Relaxed structures from a DFT study of SiH4 adsorbed on hydroxylated monoclinic HfO2(-111), with 2.3 terminal OH and 2.3 bridging OH per nm²

They can include metastable forms and reference structures, such as a clean host or a free molecule. Learned potentials proposed many of the starting structures, and made any amorphous part.

A slab (H16Hf36O78Si), relaxed in r2SCAN+rVV10 with the first 45 atoms held:
131
Lattice="11.8704 0 0 -4.9449 11.0328 0 0 0 28" pbc="T T F"
H 5.751 0.775 5.004
H 0.148 4.439 5
H 6.411 8.122 5.001
O 6.536 0.742 5.556
O 0.933 4.409 5.553
O 7.196 8.091 5.554
H 7.313 2.317 5.789
H 1.708 5.995 5.787
H -3.897 9.674 5.787
O 7.827 3.063 6.194
O 2.221 6.74 6.193
O -3.384 10.418 6.194
O 10.59 0.437 6.717
O 4.985 4.115 6.717
O -0.62 7.793 6.717
O 4.18 0.523 6.891
O -1.425 4.201 6.891
O 4.84 7.878 6.891
O 1.743 1.992 7.309
Hf 9.5 2.307 7.263
O 8.008 5.67 7.308
Hf 3.895 5.984 7.263
O 2.403 9.348 7.307
Hf -1.71 9.662 7.263
Hf 6.26 0.164 7.485
O 8.253 0.694 7.528
Hf 3.756 2.563 7.468
Hf 0.655 3.841 7.484
O 2.648 4.372 7.528
Hf -1.849 6.241 7.467
Hf 6.92 7.519 7.484
O -2.957 8.05 7.527
Hf 4.416 9.918 7.467
Hf 0.508 0.409 7.787
Hf 6.774 4.087 7.787
Hf 1.168 7.764 7.787
O 5.817 2.115 8.188
O 0.213 5.793 8.187
O 6.478 9.47 8.187
O -0.555 2.245 8.378
O 5.71 5.923 8.378
O 0.104 9.6 8.378
O 8.502 3.201 8.729
O 2.897 6.879 8.728
O -2.708 10.556 8.728
O 3.699 2.772 9.43
O -1.905 6.456 9.44
O 4.367 10.124 9.433
O 6.611 0.141 9.789
O 1.007 3.831 9.784
O 7.287 7.511 9.802
O 0.211 0.294 9.944
O 6.471 3.983 9.936
O 0.86 7.659 9.949
Hf 5.493 1.979 10.291
Hf -0.119 5.66 10.31
Hf 6.152 9.329 10.287
Hf -0.264 2.279 10.539
Hf 5.999 5.963 10.542
O 4.222 0.415 10.602
O -1.384 4.084 10.596
O 4.883 7.77 10.588
Hf 0.388 9.636 10.589
O 9.634 1.666 10.681
Hf 8.514 3.482 10.748
O 4.027 5.368 10.684
O -1.593 9.034 10.706
Hf -2.684 10.863 10.746
Hf 2.901 7.18 10.753
Hf 8.357 0.113 10.981
Hf 2.756 3.81 10.973
Hf -2.826 7.45 11.013
O 1.78 1.802 11.343
O 8.035 5.463 11.359
O 2.431 9.156 11.354
O 7.23 1.944 11.487
O 1.629 5.637 11.501
O -3.975 9.311 11.537
O 4.55 3.012 11.834
O -1.082 6.631 11.885
O 5.211 10.308 11.86
O -0.264 2.558 12.562
O 6.011 6.29 12.573
O 0.369 9.908 12.611
O 8.809 3.476 12.891
O 3.217 7.2 12.912
O -2.371 10.915 12.936
O 8.049 0.005 13.072
O 2.434 3.692 13.062
O -3.177 7.333 13.141
Hf 1.487 1.713 13.496
Hf 7.749 5.336 13.485
Hf 2.099 9.046 13.503
Hf -3.615 9.339 13.693
O 5.602 1.445 13.762
Hf 7.597 1.932 13.8
Hf 4.499 3.257 13.792
O 0.005 5.046 13.79
Hf 1.992 5.616 13.814
Hf 5.145 10.577 13.812
O 0.24 0.124 13.925
Hf -1.114 6.801 13.909
O 6.312 8.78 13.938
Hf -1.258 3.428 14.046
O 6.511 3.794 13.953
Hf 5.002 7.158 14.041
O 0.905 7.435 13.989
Hf -0.588 10.932 14.157
O -1.514 8.91 14.34
O 9.681 1.552 14.423
O 4.081 5.281 14.413
O 9.506 5.213 14.542
O 3.928 9.017 14.546
O 3.268 1.749 14.553
O 1.2 10.148 15.037
O 0.434 2.693 15.098
O 6.688 6.328 15.114
H 0.948 3.443 15.503
H 1.69 10.855 15.522
H 7.252 6.926 15.62
O 7.333 1.441 15.749
O 1.737 4.979 15.725
O -3.403 9.155 15.769
H -1.844 7.235 15.933
H -1.279 10.479 16.024
Si -1.564 8.797 16.175
H 8.113 1.435 16.309
H 2.51 4.952 16.294
H -0.103 8.551 16.356
H -3.928 9.436 16.521
H -1.969 8.876 17.623

A slab (H16Hf36O78Si), relaxed in r2SCAN+rVV10 with the first 45 atoms held:
131
Lattice="11.8704 0 0 -4.9449 11.0328 0 0 0 28" pbc="T T F"
H 5.751 0.775 5.004
H 0.148 4.439 5
H 6.411 8.122 5.001
O 6.536 0.742 5.556
O 0.933 4.409 5.553
O 7.196 8.091 5.554
H 7.313 2.317 5.789
H 1.708 5.995 5.787
H -3.897 9.674 5.787
O 7.827 3.063 6.194
O 2.221 6.74 6.193
O -3.384 10.418 6.194
O 10.59 0.437 6.717
O 4.985 4.115 6.717
O -0.62 7.793 6.717
O 4.18 0.523 6.891
O -1.425 4.201 6.891
O 4.84 7.878 6.891
O 1.743 1.992 7.309
Hf 9.5 2.307 7.263
O 8.008 5.67 7.308
Hf 3.895 5.984 7.263
O 2.403 9.348 7.307
Hf -1.71 9.662 7.263
Hf 6.26 0.164 7.485
O 8.253 0.694 7.528
Hf 3.756 2.563 7.468
Hf 0.655 3.841 7.484
O 2.648 4.372 7.528
Hf -1.849 6.241 7.467
Hf 6.92 7.519 7.484
O -2.957 8.05 7.527
Hf 4.416 9.918 7.467
Hf 0.508 0.409 7.787
Hf 6.774 4.087 7.787
Hf 1.168 7.764 7.787
O 5.817 2.115 8.188
O 0.213 5.793 8.187
O 6.478 9.47 8.187
O -0.555 2.245 8.378
O 5.71 5.923 8.378
O 0.104 9.6 8.378
O 8.502 3.201 8.729
O 2.897 6.879 8.728
O -2.708 10.556 8.728
O 3.698 2.768 9.435
O -1.907 6.445 9.436
O 4.36 10.122 9.434
O 6.614 0.147 9.785
O 1.007 3.827 9.789
O 7.276 7.502 9.789
O 0.205 0.299 9.939
O 6.47 3.977 9.938
O 0.866 7.654 9.94
Hf 5.491 1.977 10.296
Hf -0.118 5.657 10.302
Hf 6.153 9.332 10.296
Hf -0.268 2.278 10.549
Hf 5.998 5.955 10.545
Hf 0.393 9.632 10.546
O 4.224 0.413 10.615
O -1.381 4.089 10.618
O 4.885 7.769 10.614
O 9.626 1.68 10.677
O 4.019 5.359 10.676
O -1.583 9.036 10.68
Hf 8.512 3.493 10.754
Hf 2.907 7.173 10.751
Hf -2.699 10.849 10.751
Hf 8.362 0.118 10.985
Hf 2.755 3.797 10.986
Hf -2.844 7.471 10.993
O 1.77 1.794 11.354
O 8.033 5.469 11.358
O 2.433 9.15 11.355
O 7.235 1.95 11.503
O 1.631 5.628 11.508
O -3.973 9.306 11.505
O 4.549 3.006 11.848
O 5.212 10.361 11.848
O -1.057 6.676 11.856
O -0.281 2.536 12.583
O 5.98 6.213 12.576
O 0.387 9.901 12.575
O 8.806 3.515 12.924
O 3.204 7.201 12.92
O -2.405 10.88 12.92
O 2.423 3.659 13.086
O -3.182 7.338 13.088
O 3.09 11.017 13.084
Hf 1.475 1.677 13.505
Hf 7.728 5.355 13.506
Hf 2.134 9.038 13.508
O 5.598 1.393 13.743
O 6.255 8.746 13.746
Hf 7.592 1.925 13.808
Hf 4.494 3.211 13.811
O -0.011 5.067 13.765
Hf 1.984 5.608 13.799
Hf -1.117 6.893 13.836
Hf -3.619 9.282 13.805
Hf 5.156 10.566 13.812
O 0.243 0.093 14.002
O 6.505 3.771 14.004
Hf 5.006 7.145 14.04
O 0.907 7.454 13.971
Hf -0.597 10.824 14.035
Hf -1.26 3.463 14.053
O 9.667 1.565 14.419
O 4.051 5.244 14.411
O -1.546 8.93 14.402
O 3.266 1.663 14.572
O -2.365 5.333 14.56
O 3.923 9.019 14.575
O 0.441 2.694 15.094
O 6.681 6.387 15.1
O 1.079 10.065 15.099
H 0.951 3.432 15.506
H 7.2 7.134 15.501
H 1.594 10.813 15.503
O 7.305 1.337 15.735
O 7.971 8.684 15.732
O 1.698 5.061 15.754
H -0.519 6.749 16.087
H 8.095 1.296 16.28
H 2.502 5.025 16.281
H -3.111 8.639 16.278
H -0.908 4.363 16.653
Si -0.893 5.761 17.14
H -2.252 6.122 17.611
H 0.082 5.911 18.242

A slab (H16Hf36O78Si), relaxed in r2SCAN+rVV10 with the first 45 atoms held:
131
Lattice="11.8704 0 0 -4.9449 11.0328 0 0 0 28" pbc="T T F"
H 5.751 0.775 5.004
H 0.148 4.439 5
H 6.411 8.122 5.001
O 6.536 0.742 5.556
O 0.933 4.409 5.553
O 7.196 8.091 5.554
H 7.313 2.317 5.789
H 1.708 5.995 5.787
H -3.897 9.674 5.787
O 7.827 3.063 6.194
O 2.221 6.74 6.193
O -3.384 10.418 6.194
O 10.59 0.437 6.717
O 4.985 4.115 6.717
O -0.62 7.793 6.717
O 4.18 0.523 6.891
O -1.425 4.201 6.891
O 4.84 7.878 6.891
O 1.743 1.992 7.309
Hf 9.5 2.307 7.263
O 8.008 5.67 7.308
Hf 3.895 5.984 7.263
O 2.403 9.348 7.307
Hf -1.71 9.662 7.263
Hf 6.26 0.164 7.485
O 8.253 0.694 7.528
Hf 3.756 2.563 7.468
Hf 0.655 3.841 7.484
O 2.648 4.372 7.528
Hf -1.849 6.241 7.467
Hf 6.92 7.519 7.484
O -2.957 8.05 7.527
Hf 4.416 9.918 7.467
Hf 0.508 0.409 7.787
Hf 6.774 4.087 7.787
Hf 1.168 7.764 7.787
O 5.817 2.115 8.188
O 0.213 5.793 8.187
O 6.478 9.47 8.187
O -0.555 2.245 8.378
O 5.71 5.923 8.378
O 0.104 9.6 8.378
O 8.502 3.201 8.729
O 2.897 6.879 8.728
O -2.708 10.556 8.728
O 3.699 2.766 9.436
O -1.907 6.441 9.434
O 4.358 10.121 9.434
O 6.613 0.148 9.788
O 1.008 3.825 9.789
O 7.273 7.502 9.786
O 0.205 0.301 9.939
O 6.47 3.976 9.938
O 0.865 7.653 9.938
Hf 5.491 1.978 10.297
Hf -0.113 5.653 10.295
Hf 6.151 9.332 10.294
Hf 5.996 5.953 10.544
Hf 0.393 9.631 10.547
O 4.226 0.413 10.62
Hf -0.268 2.278 10.558
O -1.38 4.09 10.619
O 4.884 7.767 10.617
O 9.626 1.681 10.681
O 4.019 5.358 10.676
O -1.584 9.037 10.675
Hf 8.514 3.494 10.754
Hf 2.905 7.171 10.753
Hf -2.699 10.851 10.751
Hf 8.361 0.117 10.986
Hf 2.755 3.796 10.988
Hf -2.849 7.476 10.982
O 1.77 1.795 11.356
O 8.034 5.469 11.355
O 2.43 9.146 11.356
O 7.239 1.953 11.505
O 1.628 5.627 11.508
O -3.974 9.309 11.498
O 4.552 3.007 11.848
O -1.051 6.684 11.845
O 5.209 10.359 11.844
O -0.28 2.538 12.592
O 5.982 6.21 12.575
O 0.381 9.885 12.579
O 8.811 3.527 12.936
O 3.196 7.198 12.924
O -2.404 10.875 12.92
O 2.428 3.659 13.085
O -3.182 7.344 13.072
O 3.079 11.007 13.081
Hf 1.471 1.678 13.51
Hf 7.73 5.36 13.504
Hf 2.132 9.034 13.512
O 5.601 1.39 13.743
O 6.258 8.74 13.739
Hf 7.596 1.924 13.803
Hf 4.497 3.209 13.811
O -0.016 5.069 13.773
Hf 1.984 5.6 13.813
Hf -1.109 6.899 13.806
Hf -3.62 9.28 13.802
Hf 5.155 10.56 13.806
O 0.244 0.088 14.001
O 6.51 3.771 14.004
Hf 5.005 7.143 14.038
O 0.904 7.449 14.008
Hf -0.597 10.823 14.036
Hf -1.261 3.465 14.077
O 9.668 1.543 14.387
O 4.059 5.243 14.41
O -1.546 8.924 14.41
O 3.269 1.66 14.57
O -2.356 5.374 14.561
O 3.924 9.014 14.575
O 0.455 2.697 15.094
O 6.683 6.389 15.099
O 1.081 10.069 15.101
H 0.963 3.445 15.505
H 7.2 7.141 15.495
H 1.596 10.816 15.502
O 7.321 1.35 15.737
O 1.712 5.01 15.744
O 7.968 8.681 15.73
H 8.122 1.287 16.264
H 10.029 3.396 16.328
H 2.511 4.971 16.277
H -3.109 8.644 16.27
H 8.345 4.945 17.133
H -1.143 5.589 17.12
Si 9.742 4.503 17.302
H 9.935 3.87 18.63
